Relaxed crystal structures

V36C24N (Pmm2), no spin, relaxed in r2SCAN:
{"group": "Pmm2", "cell": {"a": 8.773, "b": 7.128, "c": 9.434}, "sites": [["V", "1a", 0, 0, 0.0894], ["V", "2e", 0.3344, 0, 0.0886], ["V", "1b", 0, 0.5, 0.913], ["V", "2f", 0.3339, 0.5, 0.9123], ["V", "2e", 0.1625, 0, 0.593], ["V", "1c", 0.5, 0, 0.5941], ["V", "2f", 0.1693, 0.5, 0.4065], ["V", "1d", 0.5, 0.5, 0.4122], ["V", "2g", 0, 0.1973, 0.3528], ["V", "4i", 0.3342, 0.1755, 0.3619], ["V", "2g", 0, 0.3326, 0.6412], ["V", "4i", 0.3337, 0.3205, 0.6423], ["V", "4i", 0.1668, 0.1783, 0.8613], ["V", "2h", 0.5, 0.177, 0.863], ["V", "4i", 0.1677, 0.3228, 0.1378], ["V", "2h", 0.5, 0.3224, 0.1405], ["C", "2g", 0, 0.2504, 0.0011], ["C", "4i", 0.3339, 0.2499, 0.0007], ["C", "4i", 0.1712, 0.2585, 0.5027], ["C", "2h", 0.5, 0.2488, 0.5017], ["C", "1a", 0, 0, 0.7489], ["C", "2e", 0.3363, 0, 0.7433], ["C", "1b", 0, 0.5, 0.2615], ["C", "2f", 0.3351, 0.5, 0.2614], ["C", "2e", 0.1699, 0, 0.2337], ["C", "1c", 0.5, 0, 0.237], ["C", "2f", 0.1672, 0.5, 0.7659], ["C", "1d", 0.5, 0.5, 0.7645], ["N", "1a", 0, 0, 0.4682]]}

V36C23Cl (Pmm2), no spin, relaxed in r2SCAN:
{"group": "Pmm2", "cell": {"a": 8.806, "b": 7.113, "c": 9.416}, "sites": [["V", "1a", 0, 0, 0.0894], ["V", "2e", 0.3333, 0, 0.09], ["V", "1b", 0, 0.5, 0.9092], ["V", "2f", 0.3373, 0.5, 0.9102], ["V", "2e", 0.1811, 0, 0.5773], ["V", "1c", 0.5, 0, 0.5884], ["V", "2f", 0.1669, 0.5, 0.405], ["V", "1d", 0.5, 0.5, 0.4086], ["V", "2g", 0, 0.1793, 0.3576], ["V", "4i", 0.3342, 0.1777, 0.3592], ["V", "2g", 0, 0.3357, 0.6335], ["V", "4i", 0.3346, 0.3246, 0.6375], ["V", "4i", 0.1758, 0.1924, 0.8595], ["V", "2h", 0.5, 0.1748, 0.8599], ["V", "4i", 0.1661, 0.3226, 0.1384], ["V", "2h", 0.5, 0.3208, 0.1394], ["C", "2g", 0, 0.2491, -0.0022], ["C", "4i", 0.3359, 0.2503, 0.0014], ["C", "4i", 0.1673, 0.253, 0.4972], ["C", "2h", 0.5, 0.2504, 0.498], ["Cl", "1a", 0, 0, 0.7475], ["C", "2e", 0.3344, 0, 0.7381], ["C", "1b", 0, 0.5, 0.2587], ["C", "2f", 0.3339, 0.5, 0.2609], ["C", "2e", 0.166, 0, 0.2362], ["C", "1c", 0.5, 0, 0.2363], ["C", "2f", 0.1683, 0.5, 0.7636], ["C", "1d", 0.5, 0.5, 0.7607]]}

V36C23S (Pmm2), no spin, relaxed in r2SCAN:
{"group": "Pmm2", "cell": {"a": 8.814, "b": 7.104, "c": 9.407}, "sites": [["V", "1a", 0, 0, 0.0894], ["V", "2e", 0.3329, 0, 0.0913], ["V", "1b", 0, 0.5, 0.9113], ["V", "2f", 0.3367, 0.5, 0.9123], ["V", "2e", 0.1809, 0, 0.5818], ["V", "1c", 0.5, 0, 0.5907], ["V", "2f", 0.1667, 0.5, 0.409], ["V", "1d", 0.5, 0.5, 0.411], ["V", "2g", 0, 0.1785, 0.3599], ["V", "4i", 0.3341, 0.1778, 0.3614], ["V", "2g", 0, 0.3272, 0.638], ["V", "4i", 0.3345, 0.3246, 0.6401], ["V", "4i", 0.1741, 0.1892, 0.8632], ["V", "2h", 0.5, 0.176, 0.8625], ["V", "4i", 0.1662, 0.3225, 0.1412], ["V", "2h", 0.5, 0.321, 0.142], ["C", "2g", 0, 0.2513, 0.0014], ["C", "4i", 0.3358, 0.2509, 0.0039], ["C", "4i", 0.1673, 0.2521, 0.4999], ["C", "2h", 0.5, 0.2503, 0.5005], ["S", "1a", 0, 0, 0.7459], ["C", "2e", 0.3359, 0, 0.7404], ["C", "1b", 0, 0.5, 0.2626], ["C", "2f", 0.3336, 0.5, 0.264], ["C", "2e", 0.166, 0, 0.2378], ["C", "1c", 0.5, 0, 0.2382], ["C", "2f", 0.1679, 0.5, 0.7657], ["C", "1d", 0.5, 0.5, 0.7634]]}

V36C23P (Pmm2), no spin, relaxed in r2SCAN:
{"group": "Pmm2", "cell": {"a": 8.822, "b": 7.111, "c": 9.399}, "sites": [["V", "1a", 0, 0, 0.0894], ["V", "2e", 0.3332, 0, 0.0941], ["V", "1b", 0, 0.5, 0.914], ["V", "2f", 0.3371, 0.5, 0.9157], ["V", "2e", 0.1816, 0, 0.5836], ["V", "1c", 0.5, 0, 0.5932], ["V", "2f", 0.1667, 0.5, 0.4124], ["V", "1d", 0.5, 0.5, 0.4142], ["V", "2g", 0, 0.178, 0.3626], ["V", "4i", 0.3343, 0.1786, 0.364], ["V", "2g", 0, 0.3236, 0.6418], ["V", "4i", 0.3344, 0.3246, 0.643], ["V", "4i", 0.1747, 0.1908, 0.8664], ["V", "2h", 0.5, 0.1758, 0.8656], ["V", "4i", 0.1663, 0.3222, 0.1444], ["V", "2h", 0.5, 0.321, 0.1454], ["C", "2g", 0, 0.2527, 0.0046], ["C", "4i", 0.3361, 0.251, 0.0073], ["C", "4i", 0.1673, 0.2522, 0.5026], ["C", "2h", 0.5, 0.2502, 0.5034], ["P", "1a", 0, 0, 0.7497], ["C", "2e", 0.3364, 0, 0.7429], ["C", "1b", 0, 0.5, 0.2659], ["C", "2f", 0.3334, 0.5, 0.267], ["C", "2e", 0.1657, 0, 0.2399], ["C", "1c", 0.5, 0, 0.2414], ["C", "2f", 0.1681, 0.5, 0.7685], ["C", "1d", 0.5, 0.5, 0.7663]]}
